Relaxed surfaces of TaSe2 (P-6m2)

Miller indices refer to the conventional cell with roughly a = 3.5 Å, c = 26.9 Å. A slab's termination, or an adsorbate's site, needn't be the most stable one. Unless it was free, the lattice is the bulk crystal's, which may come from another functional.

A (0001) slab (8 Se and 4 Ta atoms), relaxed in RPBE with the first 8 atoms held:
12
Lattice="3.4416 0 0 -1.7208 2.9805 0 0 0 37.2974" pbc="T T F"
Se 0 1.987 10.813
Se 1.721 0.993 13.756
Ta 0 0 15.433
Se 1.721 0.993 17.119
Se 0 0 20.118
Ta 0 1.987 21.802
Se 0 0 23.485
Se 1.721 0.993 26.484
Se 0 1.987 7.412
Ta 0 0 9.118
Ta 0 0 28.183
Se 1.721 0.993 29.885

A (0001) slab (8 Se and 4 Ta atoms), relaxed in RPBE with the first 9 atoms held:
12
Lattice="3.4416 0 0 -1.7208 2.9805 0 0 0 37.2974" pbc="T T F"
Se 0 1.987 6.162
Ta 0 0 7.868
Se 0 1.987 9.563
Se 1.721 0.993 12.506
Ta 0 0 14.183
Se 1.721 0.993 15.869
Se 0 0 18.868
Ta 0 1.987 20.552
Se 0 0 22.235
Se 1.721 0.993 27.449
Ta 0 0 29.147
Se 1.721 0.993 30.845

A (0001) slab (8 Se and 4 Ta atoms), relaxed in RPBE with the first 9 atoms held:
12
Lattice="3.4416 0 0 -1.7208 2.9805 0 0 0 37.2974" pbc="T T F"
Se 1.721 0.993 6.163
Ta 0 0 7.864
Se 1.721 0.993 9.563
Se 0 0 12.563
Ta 0 1.987 14.246
Se 0 0 15.929
Se 1.721 0.993 18.929
Ta 0 0 20.614
Se 1.721 0.993 22.292
Se 0 1.987 27.389
Ta 0 0 29.086
Se 0 1.987 30.785

A (0001) slab with N added as an adsorbate (1 N, 24 Se and 12 Ta atoms), relaxed in RPBE with the first 27 atoms held:
37
Lattice="0 5.961 0 -5.1624 2.9805 0 0 0 37.2974" pbc="T T F"
Se -3.442 1.987 6.162
Se 0 1.987 6.162
Se -1.721 4.967 6.162
Ta 0 0 7.868
Ta -1.721 2.98 7.868
Ta -3.442 5.961 7.868
Se -3.442 1.987 9.563
Se 0 1.987 9.563
Se -1.721 4.967 9.563
Se -1.721 0.993 12.506
Se -3.442 3.974 12.506
Se 0 3.974 12.506
Ta 0 0 14.183
Ta -1.721 2.98 14.183
Ta -3.442 5.961 14.183
Se -1.721 0.993 15.869
Se -3.442 3.974 15.869
Se 0 3.974 15.869
Se 0 0 18.868
Se -1.721 2.98 18.868
Se -3.442 5.961 18.868
Ta -3.442 1.987 20.552
Ta 0 1.987 20.552
Ta -1.721 4.967 20.552
Se 0 0 22.235
Se -1.721 2.98 22.235
Se -3.442 5.961 22.235
Se -1.736 1.002 27.502
Se -3.427 3.983 27.502
Se 0 3.957 27.502
Ta 0 0 29.164
Ta -1.721 2.98 29.21
Ta -3.442 5.961 29.21
Se -1.819 1.05 31.001
Se 0 3.861 31.001
Se -3.344 4.031 31.001
N 0 0 31.27

A (0001) slab with N added as an adsorbate (1 N, 24 Se and 12 Ta atoms), relaxed in RPBE with the first 27 atoms held:
37
Lattice="0 5.961 0 -5.1624 2.9805 0 0 0 37.2974" pbc="T T F"
Se -1.721 0.993 6.163
Se -3.442 3.974 6.163
Se 0 3.974 6.163
Ta 0 0 7.864
Ta -1.721 2.98 7.864
Ta -3.442 5.961 7.864
Se -1.721 0.993 9.563
Se -3.442 3.974 9.563
Se 0 3.974 9.563
Se 0 0 12.563
Se -1.721 2.98 12.563
Se -3.442 5.961 12.563
Ta -3.442 1.987 14.246
Ta 0 1.987 14.246
Ta -1.721 4.967 14.246
Se 0 0 15.929
Se -1.721 2.98 15.929
Se -3.442 5.961 15.929
Se -1.721 0.993 18.929
Se -3.442 3.974 18.929
Se 0 3.974 18.929
Ta 0 0 20.614
Ta -1.721 2.98 20.614
Ta -3.442 5.961 20.614
Se -1.721 0.993 22.292
Se -3.442 3.974 22.292
Se 0 3.974 22.292
Se -3.363 2.015 27.262
Se -5.099 5.022 27.262
Se -1.673 4.995 27.261
Ta -5.1 3.017 28.921
Ta -1.657 3.018 28.971
Ta -3.377 5.997 28.971
Se -3.283 1.967 30.76
Se -1.752 4.95 30.763
Se -5.1 5.115 30.76
N -5.1 3.017 31.029

A (0001) slab with N added as an adsorbate (1 N, 24 Se and 12 Ta atoms), relaxed in RPBE with the first 27 atoms held:
37
Lattice="0 5.961 0 -5.1624 2.9805 0 0 0 37.2974" pbc="T T F"
Se -1.721 0.993 6.163
Se -3.442 3.974 6.163
Se 0 3.974 6.163
Ta 0 0 7.864
Ta -1.721 2.98 7.864
Ta -3.442 5.961 7.864
Se -1.721 0.993 9.563
Se -3.442 3.974 9.563
Se 0 3.974 9.563
Se 0 0 12.563
Se -1.721 2.98 12.563
Se -3.442 5.961 12.563
Ta -3.442 1.987 14.246
Ta 0 1.987 14.246
Ta -1.721 4.967 14.246
Se 0 0 15.929
Se -1.721 2.98 15.929
Se -3.442 5.961 15.929
Se -1.721 0.993 18.929
Se -3.442 3.974 18.929
Se 0 3.974 18.929
Ta 0 0 20.614
Ta -1.721 2.98 20.614
Ta -3.442 5.961 20.614
Se -1.721 0.993 22.292
Se -3.442 3.974 22.292
Se 0 3.974 22.292
Se -3.526 2.036 27.463
Se -1.721 4.87 27.463
Se -5.078 5.016 27.463
N -1.721 0.993 29.226
Ta -5.104 2.947 29.249
Ta -1.721 3.048 29.249
Ta -3.5 5.927 29.249
Se -3.518 2.031 31.038
Se -1.721 4.88 31.038
Se -5.086 5.011 31.038

A (0001) slab with O added as an adsorbate (1 O, 24 Se and 12 Ta atoms), relaxed in RPBE with the first 27 atoms held:
37
Lattice="0 5.961 0 -5.1624 2.9805 0 0 0 37.2974" pbc="T T F"
Se -3.442 1.987 6.162
Se 0 1.987 6.162
Se -1.721 4.967 6.162
Ta 0 0 7.868
Ta -1.721 2.98 7.868
Ta -3.442 5.961 7.868
Se -3.442 1.987 9.563
Se 0 1.987 9.563
Se -1.721 4.967 9.563
Se -1.721 0.993 12.506
Se -3.442 3.974 12.506
Se 0 3.974 12.506
Ta 0 0 14.183
Ta -1.721 2.98 14.183
Ta -3.442 5.961 14.183
Se -1.721 0.993 15.869
Se -3.442 3.974 15.869
Se 0 3.974 15.869
Se 0 0 18.868
Se -1.721 2.98 18.868
Se -3.442 5.961 18.868
Ta -3.442 1.987 20.552
Ta 0 1.987 20.552
Ta -1.721 4.967 20.552
Se 0 0 22.235
Se -1.721 2.98 22.235
Se -3.442 5.961 22.235
Se -1.666 1.232 27.359
Se -3.467 4.232 27.355
Se -0.003 4.312 27.359
Ta -1.7 3.211 28.993
Ta -3.469 6.273 28.993
Ta -5.083 3.3 29.202
Se -1.898 1.367 30.734
Se -0.002 4.044 30.734
Se -3.075 4.459 30.881
O -4.629 3.563 31.211

A (0001) slab with O added as an adsorbate (1 O, 24 Se and 12 Ta atoms), relaxed in RPBE with the first 27 atoms held:
37
Lattice="0 5.961 0 -5.1624 2.9805 0 0 0 37.2974" pbc="T T F"
Se -3.442 1.987 6.162
Se 0 1.987 6.162
Se -1.721 4.967 6.162
Ta 0 0 7.868
Ta -1.721 2.98 7.868
Ta -3.442 5.961 7.868
Se -3.442 1.987 9.563
Se 0 1.987 9.563
Se -1.721 4.967 9.563
Se -1.721 0.993 12.506
Se -3.442 3.974 12.506
Se 0 3.974 12.506
Ta 0 0 14.183
Ta -1.721 2.98 14.183
Ta -3.442 5.961 14.183
Se -1.721 0.993 15.869
Se -3.442 3.974 15.869
Se 0 3.974 15.869
Se 0 0 18.868
Se -1.721 2.98 18.868
Se -3.442 5.961 18.868
Ta -3.442 1.987 20.552
Ta 0 1.987 20.552
Ta -1.721 4.967 20.552
Se 0 0 22.235
Se -1.721 2.98 22.235
Se -3.442 5.961 22.235
Se -3.442 3.856 27.402
Se 0 3.856 27.402
Se -1.721 6.837 27.561
Ta -1.721 2.959 29.14
Ta -3.524 5.795 29.139
Ta -5.08 8.776 29.139
Se -1.721 6.838 30.715
Se -3.442 3.856 30.877
Se 0 3.856 30.877
O -1.721 6.839 32.389

A (0001) slab with O added as an adsorbate (1 O, 24 Se and 12 Ta atoms), relaxed in RPBE with the first 27 atoms held:
37
Lattice="0 5.961 0 -5.1624 2.9805 0 0 0 37.2974" pbc="T T F"
Se -1.721 0.993 6.163
Se -3.442 3.974 6.163
Se 0 3.974 6.163
Ta 0 0 7.864
Ta -1.721 2.98 7.864
Ta -3.442 5.961 7.864
Se -1.721 0.993 9.563
Se -3.442 3.974 9.563
Se 0 3.974 9.563
Se 0 0 12.563
Se -1.721 2.98 12.563
Se -3.442 5.961 12.563
Ta -3.442 1.987 14.246
Ta 0 1.987 14.246
Ta -1.721 4.967 14.246
Se 0 0 15.929
Se -1.721 2.98 15.929
Se -3.442 5.961 15.929
Se -1.721 0.993 18.929
Se -3.442 3.974 18.929
Se 0 3.974 18.929
Ta 0 0 20.614
Ta -1.721 2.98 20.614
Ta -3.442 5.961 20.614
Se -1.721 0.993 22.292
Se -3.442 3.974 22.292
Se 0 3.974 22.292
Se -3.441 2.084 27.348
Se 0 2.084 27.348
Se -1.721 5.065 27.507
Ta -1.721 2.983 29.085
Ta -5.079 3.125 29.085
Ta -3.525 6.106 29.085
Se -1.721 5.066 30.661
Se -3.442 2.084 30.823
Se 0 2.084 30.823
O -1.721 5.063 32.335

A (0001) slab with O added as an adsorbate (1 O, 24 Se and 12 Ta atoms), relaxed in RPBE with the first 27 atoms held:
37
Lattice="0 5.961 0 -5.1624 2.9805 0 0 0 37.2974" pbc="T T F"
Se -1.721 0.993 6.163
Se -3.442 3.974 6.163
Se 0 3.974 6.163
Ta 0 0 7.864
Ta -1.721 2.98 7.864
Ta -3.442 5.961 7.864
Se -1.721 0.993 9.563
Se -3.442 3.974 9.563
Se 0 3.974 9.563
Se 0 0 12.563
Se -1.721 2.98 12.563
Se -3.442 5.961 12.563
Ta -3.442 1.987 14.246
Ta 0 1.987 14.246
Ta -1.721 4.967 14.246
Se 0 0 15.929
Se -1.721 2.98 15.929
Se -3.442 5.961 15.929
Se -1.721 0.993 18.929
Se -3.442 3.974 18.929
Se 0 3.974 18.929
Ta 0 0 20.614
Ta -1.721 2.98 20.614
Ta -3.442 5.961 20.614
Se -1.721 0.993 22.292
Se -3.442 3.974 22.292
Se 0 3.974 22.292
Se -3.607 2.083 27.349
Se -1.721 4.776 27.349
Se -4.997 5.063 27.349
O -1.721 0.993 29.033
Ta -5.135 2.964 29.137
Ta -1.721 3.013 29.137
Ta -3.469 5.945 29.137
Se -3.559 2.055 30.924
Se -1.721 4.832 30.924
Se -5.045 5.035 30.924

A (0001) slab (24 Se and 12 Ta atoms), relaxed in RPBE with the first 27 atoms held:
36
Lattice="0 5.961 0 -5.1624 2.9805 0 0 0 37.2974" pbc="T T F"
Se -3.442 1.987 6.162
Se 0 1.987 6.162
Se -1.721 4.967 6.162
Ta 0 0 7.868
Ta -1.721 2.98 7.868
Ta -3.442 5.961 7.868
Se -3.442 1.987 9.563
Se 0 1.987 9.563
Se -1.721 4.967 9.563
Se -1.721 0.993 12.506
Se -3.442 3.974 12.506
Se 0 3.974 12.506
Ta 0 0 14.183
Ta -1.721 2.98 14.183
Ta -3.442 5.961 14.183
Se -1.721 0.993 15.869
Se -3.442 3.974 15.869
Se 0 3.974 15.869
Se 0 0 18.868
Se -1.721 2.98 18.868
Se -3.442 5.961 18.868
Ta -3.442 1.987 20.552
Ta 0 1.987 20.552
Ta -1.721 4.967 20.552
Se 0 0 22.235
Se -1.721 2.98 22.235
Se -3.442 5.961 22.235
Se -2.125 1.532 27.418
Se -3.842 4.518 27.418
Se -0.407 4.518 27.418
Ta -0.393 0.548 29.115
Ta -2.125 3.51 29.114
Ta -3.856 6.509 29.114
Se -2.125 1.532 30.812
Se -3.842 4.518 30.812
Se -0.407 4.518 30.812

A (0001) slab with CO added as an adsorbate (1 C, 1 O, 24 Se and 12 Ta atoms), relaxed in RPBE with the first 27 atoms held:
38
Lattice="0 5.961 0 -5.1624 2.9805 0 0 0 37.2974" pbc="T T F"
Se -3.442 1.987 6.162
Se 0 1.987 6.162
Se -1.721 4.967 6.162
Ta 0 0 7.868
Ta -1.721 2.98 7.868
Ta -3.442 5.961 7.868
Se -3.442 1.987 9.563
Se 0 1.987 9.563
Se -1.721 4.967 9.563
Se -1.721 0.993 12.506
Se -3.442 3.974 12.506
Se 0 3.974 12.506
Ta 0 0 14.183
Ta -1.721 2.98 14.183
Ta -3.442 5.961 14.183
Se -1.721 0.993 15.869
Se -3.442 3.974 15.869
Se 0 3.974 15.869
Se 0 0 18.868
Se -1.721 2.98 18.868
Se -3.442 5.961 18.868
Ta -3.442 1.987 20.552
Ta 0 1.987 20.552
Ta -1.721 4.967 20.552
Se 0 0 22.235
Se -1.721 2.98 22.235
Se -3.442 5.961 22.235
Se -3.452 3.926 27.304
Se -0.008 3.921 27.303
Se -1.727 6.907 27.305
Ta -1.738 2.937 29.001
Ta -3.441 5.917 29.001
Ta -0.008 5.9 29.001
Se -3.452 3.926 30.698
Se -0.008 3.922 30.699
Se -1.727 6.906 30.698
O -4.921 5.164 34.818
C -0.211 1.175 35.097
